Relaxed structures from a DFT study of gaseous TaCl5(C2H4); name: pentachloro(ethylene)tantalum

They can include metastable forms and fragments. An ion may have rearranged or come apart. Learned potentials proposed many of the starting structures.

The neutral form of TaCl5(C2H4) (2 C, 5 Cl, 4 H and 1 Ta atoms, singlet), relaxed in ωB97X-D3(BJ):
12
pbc="F F F"
Ta -0.164 0.334 -1.291
Cl -0.436 0.891 -3.45
Cl -2.116 -0.836 -0.875
Cl -1.178 2.247 -0.453
Cl 0.904 -1.679 -1.734
Cl 1.897 1.281 -0.836
C -0.122 0.197 1.611
C 0.483 -0.936 1.243
H 0.441 1.104 1.795
H -1.192 0.236 1.778
H -0.075 -1.853 1.097
H 1.558 -0.986 1.116

The cation of TaCl5(C2H4) (2 C, 5 Cl, 4 H and 1 Ta atoms, charge +1, doublet), relaxed in ωB97X-D3(BJ):
12
pbc="F F F"
Ta 0.135 -0.055 -2.044
Cl -0.208 1.893 -3.08
Cl -1.559 -1.257 -1.196
Cl -0.294 1.483 0.02
Cl 0.414 -1.285 -3.877
Cl 2.141 -0.417 -1.138
C -0.614 0.446 1.673
C 0.466 -0.471 1.902
H -0.677 1.289 2.356
H -1.58 0.011 1.441
H 0.404 -1.494 1.551
H 1.373 -0.142 2.392

The anion of TaCl5(C2H4) (2 C, 5 Cl, 4 H and 1 Ta atoms, charge -1, doublet), relaxed in ωB97X-D3(BJ):
12
pbc="F F F"
Ta -0.341 0.134 -1.001
Cl -1.098 0.429 -3.212
Cl -2.367 -1.125 -0.606
Cl -1.333 2.064 -0.05
Cl 0.869 -1.878 -1.329
Cl 1.607 1.424 -1.623
C 0.99 0.19 1.123
C -0.128 -0.529 1.409
H 1.906 -0.294 0.81
H 1.04 1.254 1.314
H -1.006 -0.06 1.834
H -0.14 -1.608 1.331

The neutral form of TaCl4(C2H4) (2 C, 4 Cl, 4 H and 1 Ta atoms, doublet), relaxed in ωB97X-D3(BJ):
11
pbc="F F F"
Ta -0.818 -0.189 -0.812
Cl -2.599 -0.352 -2.275
Cl 0.425 -1.821 -1.839
Cl -2.023 -1.13 0.912
Cl -0.188 1.864 -1.645
C 1.214 -0.219 0.625
C 0.435 0.747 1.183
H 1.199 -1.239 0.992
H 1.989 0.026 -0.094
H 0.579 1.79 0.934
H -0.212 0.524 2.021

The cation of TaCl4(C2H4) (2 C, 4 Cl, 4 H and 1 Ta atoms, charge +1, singlet), relaxed in ωB97X-D3(BJ):
11
pbc="F F F"
Ta -0.981 -0.226 -1.013
Cl -2.599 -0.67 -2.459
Cl 0.675 -1.28 -2.062
Cl -1.941 -1.181 0.765
Cl -0.992 1.993 -1.202
C 1.244 -0.363 0.827
C 0.661 0.809 1.113
H 0.884 -1.299 1.243
H 2.156 -0.405 0.244
H 1.09 1.743 0.768
H -0.196 0.878 1.776

The anion of TaCl4(C2H4) (2 C, 4 Cl, 4 H and 1 Ta atoms, charge -1, singlet), relaxed in ωB97X-D3(BJ):
11
pbc="F F F"
Ta -0.879 0.1 0.448
Cl -0.818 2.031 1.918
Cl -0.432 -1.223 2.35
Cl -2.358 -1.672 -0.301
Cl -1.9 1.49 -1.162
C 1.145 0.493 -0.103
C 0.649 -0.697 -0.811
H 1.863 0.366 0.704
H 1.286 1.417 -0.658
H 1.011 -1.678 -0.513
H 0.433 -0.627 -1.874
